Relaxed point defects in Pm4O5Se (P-3m1)

Each is one defect in a periodic cell, named by the atoms that it adds and removes. Nearby atoms may have rearranged, and its site needn't be the most stable one. Unless it was free, the lattice is the bulk crystal's, which may come from another functional.

O in place of one Pm atom (O36Pm27Se7, charge -2, atomic moments summing to 0.7 μB), loosely relaxed in r2SCAN:
70
Lattice="-7.7895 -6.7459 0 -9.7368 3.3729 0 0 0 -12.9108" pbc="T T T"
O -13.695 -3.42 -12.902
O -7.824 -0.044 -12.892
O -10.009 -3.254 -12.779
O -5.665 -3.227 -12.819
O -11.638 -0.026 -12.82
O -9.714 3.062 -12.79
Pm -7.86 -4.529 -11.628
Pm -11.723 -4.483 -11.465
Pm -5.87 -1.162 -11.491
Pm -1.854 -1.163 -11.483
Pm -13.691 -1.086 -11.472
Pm -7.838 2.2 -11.467
Pm -9.821 -1.178 -11.438
O -9.784 -5.648 -10.967
O -15.637 -2.251 -10.948
O -7.821 -2.302 -10.934
O -3.858 -2.206 -10.898
O -5.863 1.084 -10.868
O -11.799 -2.247 -10.795
O -9.724 1.047 -10.773
O -7.914 -4.569 -9.26
O -11.722 -4.526 -9.116
O -9.799 -1.182 -9.091
O -5.871 -1.175 -9.126
O -13.728 -1.082 -9.11
O -1.893 -1.118 -9.132
O -7.795 2.22 -9.116
Pm -7.841 -2.343 -8.566
Pm -15.682 -2.244 -8.566
Pm -3.839 -2.202 -8.601
Pm -9.751 -5.629 -8.52
Pm -11.749 -2.266 -8.469
Pm -9.722 1.089 -8.455
Pm -5.869 1.092 -8.518
O -6.641 -3.832 -7.214
Se -9.797 -3.419 -6.473
Se -13.702 -3.336 -6.453
Se -7.763 -0.1 -6.455
Se -3.914 -0.004 -6.454
Se -0.027 -0.021 -6.46
Se -11.707 -0.005 -6.432
Se -5.326 -3.071 -6.29
Pm -11.667 -4.501 -4.371
Pm -9.7 -1.206 -4.368
Pm -1.933 -1.107 -4.355
Pm -7.849 2.297 -4.369
Pm -13.633 -1.176 -4.217
Pm -5.88 -1.071 -4.24
O -9.745 1.067 -3.782
O -5.872 1.181 -3.757
O -9.983 -5.76 -3.67
O -11.676 -2.26 -3.738
O -3.898 -2.245 -3.725
O -7.768 -2.065 -3.655
O -15.415 -2.35 -3.64
O -11.735 -4.456 -1.991
O -9.772 -1.173 -1.99
O -1.915 -1.178 -1.962
O -7.834 2.2 -1.994
O -13.627 -1.098 -1.886
O -5.824 -1.088 -1.928
Pm -9.844 -5.671 -1.447
Pm -15.572 -2.306 -1.412
Pm -11.683 -2.256 -1.365
Pm -7.795 -2.218 -1.422
Pm -3.897 -2.216 -1.362
Pm -9.733 1.064 -1.408
Pm -5.854 1.166 -1.395
O -7.836 -4.53 -1.211
O -3.908 0.046 -0.062

Se in place of one Pm atom (O35Pm27Se8, charge +1), loosely relaxed in r2SCAN:
70
Lattice="-7.7895 -6.7459 0 -9.7368 3.3729 0 0 0 -12.9108" pbc="T T T"
O -11.696 -0.009 -12.867
O -10.041 -3.253 -12.823
O -5.58 -3.185 -12.829
O -9.7 3.061 -12.83
Pm -7.79 -4.501 -11.629
Pm -11.713 -4.469 -11.496
Pm -9.823 -1.205 -11.503
Pm -1.848 -1.153 -11.504
Pm -5.794 -1.119 -11.497
Pm -13.658 -1.023 -11.503
Pm -7.804 2.204 -11.499
O -7.791 -2.276 -10.959
O -15.603 -2.239 -10.951
O -9.71 -5.611 -10.946
O -11.791 -2.224 -10.809
O -3.817 -2.175 -10.811
O -9.711 1.017 -10.819
O -5.844 1.119 -10.832
O -11.66 -4.478 -9.098
O -7.79 -4.5 -9.092
O -9.765 -1.224 -9.106
O -5.833 -1.165 -9.102
O -13.701 -1.059 -9.099
O -1.853 -1.103 -9.101
O -7.826 2.256 -9.103
Pm -9.741 -5.615 -8.619
Pm -15.585 -2.259 -8.622
Pm -7.781 -2.252 -8.624
Pm -9.714 1.021 -8.552
Pm -11.778 -2.228 -8.544
Pm -3.823 -2.187 -8.545
Pm -5.845 1.119 -8.507
Se -13.626 -3.359 -6.472
Se -11.684 -0.003 -6.465
Se -7.811 0.003 -6.475
Se -3.883 -0.021 -6.475
Se -7.791 -6.596 -6.361
Se -9.578 -3.46 -6.36
Se -5.992 -3.465 -6.359
Se -7.779 -4.513 -5.14
Pm -11.664 -4.518 -4.373
Pm -13.642 -1.14 -4.351
Pm -5.864 -1.123 -4.364
Pm -7.777 2.269 -4.369
Pm -9.716 -1.132 -4.343
Pm -1.95 -1.111 -4.345
O -9.72 -5.621 -3.789
O -11.681 -2.258 -3.817
O -3.9 -2.252 -3.817
O -15.602 -2.236 -3.793
O -7.786 -2.235 -3.768
O -9.727 1.124 -3.812
O -5.838 1.126 -3.803
O -11.688 -4.498 -2.07
O -5.825 -1.115 -2.059
O -7.784 2.246 -2.069
O -13.648 -1.12 -2.035
O -9.744 -1.14 -2.018
O -1.93 -1.125 -2.028
Pm -9.786 -5.632 -1.467
Pm -15.553 -2.285 -1.467
Pm -7.763 -2.192 -1.462
Pm -11.705 -2.266 -1.441
Pm -3.893 -2.235 -1.44
Pm -9.711 1.121 -1.434
Pm -5.839 1.126 -1.432
O -7.792 -4.492 -1.159
O -7.743 0.005 -0.06
O -13.651 -3.412 -0.049
O -3.9 0.041 -0.044

Se in place of one Pm atom (O35Pm27Se8, charge -1), loosely relaxed in r2SCAN:
70
Lattice="-7.7895 -6.7459 0 -9.7368 3.3729 0 0 0 -12.9108" pbc="T T T"
O -9.909 -3.33 -12.878
O -11.613 0.015 -12.882
Pm -11.777 -4.431 -11.461
Pm -1.869 -1.177 -11.484
Pm -13.688 -1.05 -11.468
Pm -5.755 -1.134 -11.492
Pm -7.848 2.219 -11.475
Pm -9.826 -1.126 -11.436
Se -8.676 -4.014 -11.054
O -9.798 -5.681 -10.925
O -15.396 -2.372 -10.899
O -7.752 -2.142 -10.918
O -5.863 1.119 -10.868
O -11.772 -2.202 -10.831
O -3.843 -2.213 -10.795
O -9.739 1.068 -10.774
O -7.852 -4.472 -9.218
O -11.721 -4.501 -9.101
O -13.652 -1.081 -9.083
O -9.759 -1.129 -9.073
O -5.844 -1.124 -9.101
O -1.93 -1.097 -9.084
O -7.817 2.218 -9.092
Pm -15.589 -2.254 -8.64
Pm -9.785 -5.628 -8.49
Pm -11.712 -2.246 -8.49
Pm -7.797 -2.214 -8.509
Pm -3.894 -2.235 -8.472
Pm -5.869 1.123 -8.511
Pm -9.753 1.127 -8.45
Se -7.785 -6.711 -6.47
Se -13.653 -3.37 -6.468
Se -9.725 -3.379 -6.457
Se -5.875 -3.395 -6.481
Se -3.893 0.007 -6.451
Se -11.683 -0.013 -6.433
Se -7.793 -0.011 -6.447
Pm -11.659 -4.513 -4.405
Pm -7.776 -4.502 -4.366
Pm -9.722 -1.155 -4.379
Pm -13.639 -1.136 -4.403
Pm -5.841 -1.133 -4.422
Pm -1.924 -1.128 -4.409
Pm -7.778 2.262 -4.406
O -9.701 -5.626 -3.775
O -11.69 -2.269 -3.81
O -7.768 -2.273 -3.767
O -3.892 -2.261 -3.844
O -15.584 -2.24 -3.758
O -9.708 1.1 -3.828
O -5.829 1.132 -3.823
O -11.625 -4.536 -2.069
O -5.845 -1.111 -2.106
O -1.923 -1.123 -2.095
O -7.751 2.28 -2.073
O -7.767 -4.513 -1.971
O -13.631 -1.153 -2.047
O -9.711 -1.208 -2.044
Pm -11.696 -2.29 -1.452
Pm -3.896 -2.234 -1.479
Pm -9.7 1.093 -1.458
Pm -5.824 1.129 -1.458
Pm -9.699 -5.671 -1.378
Pm -15.577 -2.253 -1.368
Pm -7.726 -2.245 -1.368
O -13.524 -3.449 -0.084
O -5.549 -3.145 -0.066
O -7.768 0.001 -0.084
O -9.749 2.986 -0.055
O -3.905 -0.031 -0.045

Se in place of one Pm atom (O35Pm27Se8, charge -3), loosely relaxed in r2SCAN:
70
Lattice="-7.7895 -6.7459 0 -9.7368 3.3729 0 0 0 -12.9108" pbc="T T T"
O -9.986 -3.254 -12.893
O -11.659 0.047 -12.851
O -5.524 -3.111 -12.812
O -9.713 2.948 -12.815
Pm -11.69 -4.479 -11.523
Pm -7.771 -4.52 -11.541
Pm -9.764 -1.158 -11.478
Pm -1.858 -1.163 -11.46
Pm -5.83 -1.15 -11.485
Pm -13.638 -1.013 -11.486
Pm -7.837 2.204 -11.487
O -9.71 -5.612 -10.957
O -15.571 -2.255 -10.969
O -7.788 -2.304 -10.92
O -11.75 -2.237 -10.878
O -5.848 1.12 -10.934
O -3.844 -2.18 -10.798
O -9.711 1.053 -10.774
O -11.704 -4.526 -9.194
O -7.772 -4.525 -9.115
O -9.746 -1.154 -9.145
O -13.689 -1.081 -9.148
O -5.865 -1.114 -9.142
O -1.908 -1.115 -9.11
O -7.777 2.256 -9.142
Pm -11.719 -2.252 -8.558
Pm -5.846 1.123 -8.558
Pm -9.715 -5.614 -8.526
Pm -7.806 -2.291 -8.508
Pm -15.598 -2.24 -8.5
Pm -3.908 -2.229 -8.48
Pm -9.729 1.117 -8.46
Se -9.844 -3.339 -6.697
Se -17.515 -3.37 -6.486
Se -13.652 -3.38 -6.507
Se -5.85 -3.367 -6.495
Se -11.699 -0.019 -6.488
Se -7.773 -0.029 -6.486
Se -3.886 0.027 -6.497
Pm -11.627 -4.437 -4.471
Pm -9.749 -1.233 -4.45
Pm -1.887 -1.139 -4.452
Pm -13.727 -1.111 -4.422
Pm -5.804 -1.131 -4.448
Pm -7.805 2.253 -4.43
O -11.778 -2.199 -3.857
O -5.811 1.129 -3.851
O -9.856 -5.742 -3.758
Se -8.66 -4.001 -3.777
O -3.867 -2.219 -3.83
O -9.737 1.057 -3.845
O -15.354 -2.416 -3.676
O -7.723 -2.111 -3.736
O -11.701 -4.488 -2.094
O -9.763 -1.159 -2.068
O -5.827 -1.122 -2.064
O -1.894 -1.117 -2.066
O -13.616 -1.055 -2.002
O -7.793 2.138 -2.04
Pm -9.741 -5.597 -1.451
Pm -11.686 -2.272 -1.491
Pm -3.869 -2.193 -1.458
Pm -9.744 1.073 -1.464
Pm -5.804 1.112 -1.504
Pm -15.455 -2.357 -1.447
Pm -7.806 -2.264 -1.431
O -7.65 -4.587 -0.928
O -13.64 -3.414 -0.109
O -3.855 0.073 -0.089
O -7.839 -0.128 -0.002

Se in place of one Pm atom (O35Pm27Se8, charge -5), loosely relaxed in r2SCAN:
70
Lattice="-7.7895 -6.7459 0 -9.7368 3.3729 0 0 0 -12.9108" pbc="T T T"
O -13.672 -3.247 -12.887
O -9.967 -3.162 -12.823
O -5.514 -3.175 -12.804
O -11.584 -0.006 -12.823
O -9.631 3.042 -12.814
Pm -7.739 -4.464 -11.609
Pm -11.672 -4.399 -11.55
Pm -5.776 -1.146 -11.552
Pm -1.811 -1.167 -11.509
Pm -9.713 -1.15 -11.493
Pm -13.617 -1.031 -11.508
Pm -7.76 2.288 -11.534
O -9.692 -5.59 -11.03
O -5.806 1.139 -10.968
O -7.734 -2.277 -10.906
O -15.577 -2.204 -10.922
O -11.71 -2.21 -10.831
O -3.795 -2.173 -10.831
O -9.65 1.091 -10.824
O -11.651 -4.491 -9.219
O -13.639 -1.071 -9.151
O -9.696 -1.138 -9.151
O -5.809 -1.096 -9.184
O -1.866 -1.084 -9.175
O -7.711 2.289 -9.191
O -7.761 -4.485 -9.148
Pm -9.675 -5.584 -8.572
Pm -5.801 1.138 -8.602
Pm -7.756 -2.264 -8.512
Pm -15.572 -2.208 -8.512
Pm -11.665 -2.225 -8.527
Pm -3.86 -2.214 -8.517
Pm -9.67 1.14 -8.52
Se -9.772 -3.32 -6.623
Se -7.713 0.021 -6.553
Se -3.824 0.067 -6.567
Se -9.71 3.35 -6.618
Se -13.599 -3.398 -6.539
Se -5.8 -3.337 -6.517
Se -11.639 0.044 -6.521
Pm -13.619 -1.169 -4.462
Pm -9.666 -1.176 -4.475
Pm -7.878 2.326 -4.457
Pm -11.617 -4.554 -4.368
Pm -5.667 -1.032 -4.404
Pm -1.972 -1.013 -4.347
Se -8.772 -5.006 -3.856
O -3.817 -2.387 -3.879
O -5.967 1.251 -3.91
O -11.672 -2.247 -3.834
O -7.683 -1.827 -3.783
O -9.747 1.1 -3.834
O -15.286 -2.382 -3.702
O -3.701 0.145 -3.212
O -9.756 -1.143 -2.102
O -5.845 -1.172 -2.007
O -13.604 -1.038 -2.001
O -7.727 2.196 -2
O -11.691 -4.34 -1.914
O -1.786 -1.175 -1.93
Pm -7.811 -2.241 -1.58
Pm -5.7 1.061 -1.618
Pm -15.496 -2.283 -1.492
Pm -11.68 -2.149 -1.462
Pm -3.848 -2.126 -1.549
Pm -9.625 1.076 -1.466
Pm -9.83 -5.674 -1.415
O -7.723 -4.5 -1.011
O -7.826 -0.149 -0.051
O -3.909 -0.008 -0.063

Se in place of one Pm atom (O35Pm27Se8, charge -2, atomic moments summing to 0.7 μB), loosely relaxed in r2SCAN:
70
Lattice="-7.7895 -6.7459 0 -9.7368 3.3729 0 0 0 -12.9108" pbc="T T T"
O -10 -3.25 -12.877
O -11.654 0.036 -12.855
O -5.557 -3.129 -12.82
O -9.716 2.987 -12.814
Pm -7.772 -4.52 -11.58
Pm -11.681 -4.47 -11.499
Pm -9.764 -1.173 -11.462
Pm -1.852 -1.177 -11.457
Pm -5.82 -1.149 -11.482
Pm -13.64 -1.022 -11.484
Pm -7.826 2.21 -11.479
O -9.706 -5.621 -10.963
O -15.578 -2.248 -10.971
O -7.781 -2.306 -10.931
O -5.833 1.127 -10.916
O -11.751 -2.235 -10.848
O -3.844 -2.191 -10.802
O -9.7 1.038 -10.775
O -11.661 -4.508 -9.15
O -7.78 -4.521 -9.14
O -9.736 -1.199 -9.109
O -13.664 -1.101 -9.138
O -5.854 -1.114 -9.142
O -1.9 -1.123 -9.114
O -7.771 2.254 -9.138
Pm -9.697 -5.643 -8.54
Pm -7.765 -2.291 -8.526
Pm -15.598 -2.24 -8.506
Pm -11.723 -2.248 -8.531
Pm -3.898 -2.238 -8.477
Pm -9.717 1.105 -8.456
Pm -5.833 1.128 -8.545
Se -7.789 -6.744 -6.499
Se -13.633 -3.389 -6.499
Se -9.748 -3.382 -6.541
Se -5.855 -3.36 -6.509
Se -11.682 -0.031 -6.482
Se -7.768 -0.039 -6.484
Se -3.878 0.036 -6.494
Pm -5.806 -1.134 -4.465
Pm -1.898 -1.136 -4.463
Pm -11.69 -4.445 -4.44
Pm -9.77 -1.178 -4.418
Pm -13.727 -1.11 -4.423
Pm -7.814 2.267 -4.431
Se -8.631 -4.019 -3.934
O -9.825 -5.715 -3.791
O -11.772 -2.202 -3.839
O -7.729 -2.155 -3.779
O -3.873 -2.218 -3.833
O -9.745 1.079 -3.831
O -5.833 1.125 -3.839
O -15.37 -2.403 -3.677
O -11.701 -4.49 -2.094
O -9.756 -1.156 -2.066
O -5.844 -1.119 -2.081
O -1.913 -1.107 -2.072
O -13.626 -1.056 -2.001
O -7.803 2.151 -2.035
Pm -15.475 -2.343 -1.455
Pm -11.701 -2.261 -1.473
Pm -3.887 -2.198 -1.464
Pm -9.753 1.09 -1.452
Pm -5.823 1.117 -1.49
Pm -9.792 -5.627 -1.437
Pm -7.795 -2.213 -1.424
O -7.722 -4.549 -1.059
O -13.639 -3.406 -0.106
O -3.862 0.067 -0.094
O -7.822 -0.124 -0.016

Se in place of one Pm atom (O35Pm27Se8, charge -4, atomic moments summing to 0.7 μB), loosely relaxed in r2SCAN:
70
Lattice="-7.7895 -6.7459 0 -9.7368 3.3729 0 0 0 -12.9108" pbc="T T T"
O -13.666 -3.242 -12.872
O -9.976 -3.193 -12.818
O -5.559 -3.21 -12.82
O -11.588 0.019 -12.848
O -9.619 3.033 -12.775
Pm -7.756 -4.491 -11.641
Pm -5.789 -1.162 -11.554
Pm -11.664 -4.403 -11.535
Pm -9.709 -1.177 -11.482
Pm -1.796 -1.174 -11.504
Pm -13.63 -1.046 -11.506
Pm -7.76 2.279 -11.511
O -9.693 -5.605 -11.007
O -5.792 1.123 -10.963
O -7.733 -2.294 -10.918
O -15.586 -2.206 -10.916
O -11.71 -2.203 -10.817
O -3.804 -2.18 -10.846
O -9.642 1.049 -10.807
O -11.636 -4.484 -9.189
O -7.768 -4.496 -9.153
O -5.81 -1.114 -9.189
O -1.858 -1.11 -9.171
O -7.715 2.279 -9.175
O -9.692 -1.2 -9.112
O -13.626 -1.093 -9.143
Pm -9.67 -5.621 -8.593
Pm -5.801 1.127 -8.597
Pm -7.726 -2.28 -8.523
Pm -15.579 -2.217 -8.514
Pm -11.68 -2.236 -8.518
Pm -3.854 -2.227 -8.522
Pm -9.664 1.106 -8.504
Se -3.829 0.063 -6.574
Se -9.714 3.336 -6.6
Se -13.607 -3.398 -6.531
Se -9.705 -3.407 -6.489
Se -5.797 -3.341 -6.519
Se -11.635 0.013 -6.514
Se -7.71 -0.002 -6.549
Pm -13.649 -1.157 -4.451
Pm -11.707 -4.512 -4.378
Pm -9.675 -1.156 -4.435
Pm -5.652 -1.025 -4.406
Pm -1.967 -1.018 -4.391
Pm -7.874 2.313 -4.449
Se -8.759 -4.722 -4.018
O -3.788 -2.366 -3.872
O -5.977 1.233 -3.879
O -11.698 -2.215 -3.825
O -7.663 -1.756 -3.762
O -9.751 1.112 -3.829
O -15.334 -2.378 -3.693
O -3.6 0.211 -3.268
O -9.746 -1.142 -2.075
O -5.79 -1.162 -2.002
O -1.758 -1.128 -1.984
O -13.613 -1.031 -2.003
O -7.741 2.203 -1.991
O -11.754 -4.322 -1.948
Pm -7.78 -2.232 -1.581
Pm -5.749 1.071 -1.58
Pm -9.918 -5.657 -1.489
Pm -15.494 -2.278 -1.477
Pm -11.687 -2.14 -1.456
Pm -3.81 -2.136 -1.541
Pm -9.634 1.084 -1.45
O -7.774 -4.542 -1.114
O -7.791 -0.152 -0.058
O -3.849 0.039 -0.096

Pm in place of one O atom (O34Pm29Se7, charge +1, atomic moments summing to 1.3 μB), relaxed in r2SCAN:
70
Lattice="-7.7895 -6.7459 0 -9.7368 3.3729 0 0 0 -12.9108" pbc="T T T"
O -11.676 -0.002 -12.909
Pm -9.777 -1.109 -11.552
Pm -11.725 -4.459 -11.539
Pm -7.79 -4.493 -11.459
Pm -1.94 -1.158 -11.549
Pm -13.613 -1.102 -11.547
Pm -5.787 -1.105 -11.541
Pm -7.8 2.198 -11.537
O -9.774 -5.632 -10.953
O -7.78 -2.205 -10.958
O -15.557 -2.274 -10.947
O -3.893 -2.259 -10.935
O -11.682 -2.241 -10.935
O -9.744 1.132 -10.93
O -5.841 1.125 -10.934
O -11.769 -4.47 -9.188
O -2.003 -1.19 -9.201
O -13.551 -1.138 -9.2
O -5.778 -1.06 -9.19
O -9.773 -1.038 -9.205
O -7.768 2.167 -9.188
Pm -9.987 -5.756 -8.686
Pm -15.34 -2.397 -8.675
Pm -7.784 -1.956 -8.698
Pm -3.915 -2.296 -8.565
Pm -11.634 -2.239 -8.567
Pm -9.768 1.173 -8.565
Pm -5.84 1.125 -8.508
Pm -7.796 -4.478 -7.341
Se -11.684 0.003 -6.462
Se -13.62 -3.373 -6.442
Se -9.928 -3.269 -6.363
Se -5.648 -3.285 -6.368
Se -7.794 0.007 -6.443
Se -3.899 -0.011 -6.444
Se -9.727 3.184 -6.358
Pm -13.597 -1.148 -4.352
Pm -9.731 -1.09 -4.356
Pm -5.853 -1.111 -4.356
Pm -1.978 -1.141 -4.36
Pm -7.765 2.248 -4.354
Pm -11.694 -4.521 -4.349
Pm -7.788 -4.503 -4.163
O -11.663 -2.261 -3.762
O -3.909 -2.263 -3.766
O -9.735 1.144 -3.766
O -5.841 1.117 -3.757
O -9.73 -5.63 -3.736
O -7.795 -2.257 -3.739
O -15.575 -2.241 -3.733
O -11.682 -4.509 -2.007
O -13.616 -1.134 -2.002
O -9.733 -1.109 -2.009
O -5.851 -1.128 -2.01
O -1.963 -1.135 -2.01
O -7.782 2.256 -2.012
O -7.791 -4.499 -1.937
Pm -9.758 -5.646 -1.371
Pm -15.551 -2.259 -1.371
Pm -11.668 -2.261 -1.432
Pm -3.907 -2.256 -1.435
Pm -7.795 -2.223 -1.371
Pm -9.732 1.141 -1.436
Pm -5.845 1.121 -1.418
O -13.619 -3.379 -0.031
O -9.749 -3.352 -0.003
O -5.826 -3.378 -0.002
O -7.791 0.023 -0.037
O -3.905 -0.014 -0.032
O -9.751 3.351 -0.008

Pm in place of one O atom (O34Pm29Se7, charge +3), loosely relaxed in r2SCAN:
70
Lattice="-7.7895 -6.7459 0 -9.7368 3.3729 0 0 0 -12.9108" pbc="T T T"
O -13.492 -3.529 -12.847
O -4.085 -0.026 -12.824
O -7.74 0.186 -12.823
O -11.682 0.016 -12.663
Pm -7.784 -4.496 -11.607
Pm -13.468 -1.154 -11.399
Pm -2.066 -1.239 -11.389
Pm -9.788 -0.952 -11.389
Pm -11.769 -4.549 -11.33
Pm -5.838 -1.029 -11.329
Pm -7.711 2.19 -11.324
O -9.762 -5.659 -11.062
O -15.522 -2.262 -11.091
O -7.817 -2.2 -11.083
O -11.574 -2.315 -10.881
O -4.004 -2.308 -10.859
O -9.74 1.258 -10.853
O -5.844 1.123 -10.679
O -7.782 -4.497 -9.209
O -11.676 -4.523 -9.052
O -13.59 -1.155 -9.132
O -9.734 -1.079 -9.126
O -5.869 -1.113 -9.051
O -1.997 -1.138 -9.119
O -7.776 2.264 -9.046
Pm -9.71 -5.624 -8.528
Pm -7.805 -2.272 -8.526
Pm -15.588 -2.225 -8.527
Pm -11.671 -2.25 -8.452
Pm -3.905 -2.263 -8.445
Pm -9.745 1.134 -8.437
Pm -5.843 1.125 -8.314
Se -9.835 -3.3 -6.539
Se -5.73 -3.326 -6.54
Se -9.743 3.253 -6.539
Se -13.656 -3.332 -6.384
Se -11.694 -0.001 -6.383
Se -7.815 -0.043 -6.384
Se -3.853 0.002 -6.384
Pm -7.794 -4.499 -5.105
Pm -11.636 -4.505 -4.389
Pm -5.894 -1.167 -4.377
Pm -7.808 2.299 -4.381
Pm -13.661 -1.154 -4.338
Pm -9.703 -1.13 -4.345
Pm -1.963 -1.097 -4.343
O -11.621 -2.251 -3.755
O -3.932 -2.297 -3.756
O -5.822 1.109 -3.822
O -9.762 1.182 -3.745
O -9.454 -5.508 -3.577
O -7.843 -2.549 -3.58
O -15.816 -2.085 -3.578
Pm -7.751 -4.49 -2.241
O -11.709 -4.536 -2.049
O -5.863 -1.074 -2.028
O -7.757 2.229 -2.023
O -13.47 -1.215 -1.926
O -2.11 -1.215 -1.948
O -9.738 -0.947 -1.931
Pm -4.054 -2.377 -1.465
Pm -11.502 -2.324 -1.468
Pm -5.84 1.13 -1.488
Pm -9.784 1.312 -1.461
Pm -10.144 -5.875 -1.135
Pm -15.145 -2.492 -1.107
Pm -7.801 -1.758 -1.106
O -7.809 -6.339 -0.468
O -9.365 -3.577 -0.485
O -6.156 -3.569 -0.432

Pm in place of one O atom (O34Pm29Se7, charge +5), loosely relaxed in r2SCAN:
70
Lattice="-7.7895 -6.7459 0 -9.7368 3.3729 0 0 0 -12.9108" pbc="T T T"
O -13.468 -3.528 -12.82
O -4.108 -0.062 -12.813
O -7.735 0.217 -12.813
O -11.686 0.007 -12.66
Pm -7.787 -4.498 -11.589
Pm -2.084 -1.267 -11.376
Pm -13.44 -1.168 -11.38
Pm -9.794 -0.931 -11.377
Pm -11.788 -4.541 -11.3
Pm -5.828 -1.01 -11.301
Pm -7.7 2.179 -11.304
O -9.764 -5.665 -11.142
O -15.525 -2.253 -11.149
O -7.815 -2.2 -11.148
O -11.559 -2.313 -10.852
O -4.015 -2.324 -10.846
O -9.743 1.267 -10.844
O -5.842 1.126 -10.639
O -7.786 -4.498 -9.195
O -13.599 -1.16 -9.118
O -9.723 -1.08 -9.116
O -1.996 -1.133 -9.113
O -11.667 -4.515 -9.028
O -5.869 -1.129 -9.028
O -7.782 2.271 -9.029
Pm -9.727 -5.634 -8.557
Pm -7.808 -2.252 -8.557
Pm -15.568 -2.236 -8.559
Pm -3.894 -2.259 -8.435
Pm -11.677 -2.242 -8.434
Pm -9.748 1.127 -8.433
Pm -5.843 1.125 -8.28
Se -9.809 -3.316 -6.525
Se -5.746 -3.337 -6.529
Se -9.747 3.28 -6.528
Se -13.658 -3.324 -6.368
Se -11.687 0.004 -6.362
Se -7.825 -0.047 -6.368
Se -3.839 -0.002 -6.367
Pm -7.789 -4.496 -5.15
Pm -11.643 -4.516 -4.373
Pm -5.879 -1.151 -4.372
Pm -7.792 2.292 -4.373
Pm -13.632 -1.157 -4.334
Pm -9.708 -1.111 -4.332
Pm -1.974 -1.109 -4.336
O -5.842 1.123 -3.807
O -11.605 -2.272 -3.747
O -3.954 -2.306 -3.748
O -9.756 1.201 -3.747
O -9.435 -5.502 -3.59
O -7.837 -2.57 -3.587
O -15.832 -2.048 -3.587
Pm -7.792 -4.499 -2.237
O -11.706 -4.549 -2.036
O -2.12 -1.207 -1.953
O -5.872 -1.084 -2.033
O -7.738 2.252 -2.035
O -13.47 -1.231 -1.946
O -9.724 -0.935 -1.94
Pm -4.047 -2.379 -1.463
Pm -11.494 -2.323 -1.463
Pm -5.843 1.123 -1.466
Pm -9.774 1.322 -1.463
Pm -10.182 -5.893 -1.07
Pm -15.123 -2.5 -1.073
Pm -7.798 -1.73 -1.069
O -7.806 -6.268 -0.594
O -9.307 -3.606 -0.599
O -6.256 -3.63 -0.589

Pm in place of one O atom (O34Pm29Se7, charge -1), relaxed in r2SCAN:
70
Lattice="-7.7895 -6.7459 0 -9.7368 3.3729 0 0 0 -12.9108" pbc="T T T"
O -11.68 0 -12.904
Pm -11.718 -4.451 -11.526
Pm -1.959 -1.167 -11.528
Pm -13.597 -1.113 -11.526
Pm -9.776 -1.092 -11.532
Pm -5.781 -1.118 -11.524
Pm -7.807 2.196 -11.528
Pm -7.789 -4.487 -11.289
O -9.806 -5.657 -11.015
O -15.52 -2.293 -11.013
O -7.79 -2.16 -11.015
O -5.839 1.122 -10.955
O -3.902 -2.279 -10.922
O -11.66 -2.243 -10.926
O -9.757 1.153 -10.92
O -11.79 -4.483 -9.185
O -13.496 -1.182 -9.189
O -2.067 -1.209 -9.188
O -9.767 -0.973 -9.194
O -5.768 -1.037 -9.183
O -7.743 2.149 -9.187
Pm -9.952 -5.745 -8.672
Pm -15.364 -2.382 -8.665
Pm -7.802 -1.981 -8.675
Pm -11.568 -2.264 -8.544
Pm -3.974 -2.349 -8.539
Pm -5.838 1.12 -8.503
Pm -9.787 1.248 -8.549
Pm -7.785 -4.482 -7.602
Se -13.609 -3.372 -6.426
Se -11.683 0.002 -6.448
Se -7.8 0.02 -6.423
Se -3.903 -0.019 -6.424
Se -9.868 -3.297 -6.323
Se -5.701 -3.306 -6.319
Se -9.74 3.233 -6.32
Pm -11.682 -4.523 -4.353
Pm -9.731 -1.1 -4.356
Pm -5.862 -1.115 -4.358
Pm -1.969 -1.134 -4.357
Pm -7.768 2.263 -4.36
Pm -13.608 -1.141 -4.35
Pm -7.787 -4.499 -4.248
O -11.668 -2.267 -3.758
O -3.912 -2.257 -3.759
O -9.73 1.143 -3.763
O -5.84 1.121 -3.755
O -9.725 -5.633 -3.728
O -7.804 -2.256 -3.731
O -15.574 -2.234 -3.727
O -11.671 -4.527 -2.01
O -7.789 -4.497 -1.968
O -13.619 -1.137 -2.004
O -9.733 -1.112 -2.01
O -5.873 -1.125 -2.017
O -1.962 -1.13 -2.012
O -7.77 2.273 -2.021
Pm -9.724 -5.638 -1.353
Pm -11.666 -2.274 -1.428
Pm -7.805 -2.25 -1.353
Pm -3.922 -2.25 -1.428
Pm -15.573 -2.238 -1.353
Pm -5.844 1.12 -1.416
Pm -9.722 1.152 -1.432
O -7.812 0.063 -0.052
O -9.742 3.292 -0.055
O -13.576 -3.385 -0.044
O -9.797 -3.33 -0.04
O -5.779 -3.34 -0.038
O -3.933 -0.059 -0.048
